Relaxed surfaces of DyS2 (P21/c)

Miller indices refer to the conventional cell with roughly a = 7.8 Å, b = 3.9 Å, c = 7.8 Å, beta = 90.2°. A slab's termination, or an adsorbate's site, needn't be the most stable one. Unless it was free, the lattice is the bulk crystal's, which may come from another functional.

A (100) slab (8 Dy and 16 S atoms), relaxed in r2SCAN+rVV10:
24
Lattice="3.878 0 0 0 7.7908 0 0 0 28.9728" pbc="T T F"
S 1.108 1.011 7.579
S 0.831 4.906 7.579
Dy 3.137 2.828 8.444
Dy 2.68 6.724 8.444
S 1.323 3.014 10.533
S 0.616 6.909 10.533
S 3.237 0.858 10.587
S 2.58 4.754 10.587
Dy 1.107 0.992 12.72
Dy 0.832 4.887 12.72
S 2.95 2.906 13.455
S 2.867 6.801 13.455
S 1.011 0.963 15.518
S 0.928 4.858 15.518
Dy 3.046 2.877 16.253
Dy 2.771 6.772 16.253
S 3.262 0.855 18.44
S 1.298 3.01 18.386
S 2.555 4.75 18.44
S 0.641 6.906 18.386
Dy 1.198 1.041 20.529
Dy 0.741 4.936 20.529
S 3.047 2.858 21.394
S 2.77 6.753 21.394

A (100) slab (8 Dy and 16 S atoms), relaxed in r2SCAN+rVV10:
24
Lattice="3.878 0 0 0 7.7908 0 0 0 31.0798" pbc="T T F"
S 2.499 4.426 7.814
S 1.492 2.613 7.862
Dy 0.765 4.683 9.744
Dy 0.984 1.05 9.997
S 2.877 6.861 10.21
S 2.905 2.842 10.745
S 0.931 4.903 12.599
S 1.02 0.915 12.709
Dy 2.822 6.754 13.312
Dy 3.091 2.886 13.444
S 1.291 3.041 15.514
S 0.62 6.874 15.519
S 3.23 0.819 15.565
S 2.559 4.777 15.56
Dy 1.152 0.974 17.635
Dy 0.883 4.897 17.768
S 2.959 2.945 18.371
S 2.87 6.748 18.481
S 0.966 1.018 20.335
S 0.938 4.789 20.87
Dy 2.923 2.809 21.082
Dy 2.704 6.968 21.335
S 3.431 1.247 23.218
S 0.56 7.224 23.266

A (10-2) slab (12 Dy and 24 S atoms), relaxed in r2SCAN+rVV10:
36
Lattice="3.878 0 0 0 17.5128 0 0 0 24.9775" pbc="T T F"
S 0.836 4.038 7.715
S 1.103 12.794 7.715
S 0.363 0.429 7.882
S 1.576 9.185 7.882
Dy 2.737 2.563 8.894
Dy 3.08 11.319 8.894
Dy 0.794 6.272 9.157
Dy 1.145 15.028 9.157
S 2.6 8.311 9.502
S 3.217 17.067 9.502
S 2.806 4.871 10.46
S 3.011 13.628 10.46
S 0.993 2.159 11.085
S 0.946 10.915 11.085
S 0.613 7.442 11.713
S 1.326 16.199 11.713
Dy 3.021 0.714 12.403
Dy 2.796 9.471 12.403
Dy 1.082 4.584 12.575
Dy 0.857 13.341 12.575
S 3.265 6.612 13.265
S 2.552 15.369 13.265
S 2.932 3.14 13.893
S 2.885 11.896 13.893
S 0.867 0.427 14.517
S 1.072 9.184 14.517
S 1.278 5.744 15.476
S 0.661 14.501 15.476
Dy 3.084 7.783 15.82
Dy 2.733 16.54 15.82
Dy 0.798 2.735 16.083
Dy 1.141 11.492 16.083
S 2.302 4.869 17.096
S 3.515 13.626 17.096
S 2.775 1.261 17.262
S 3.042 10.017 17.262
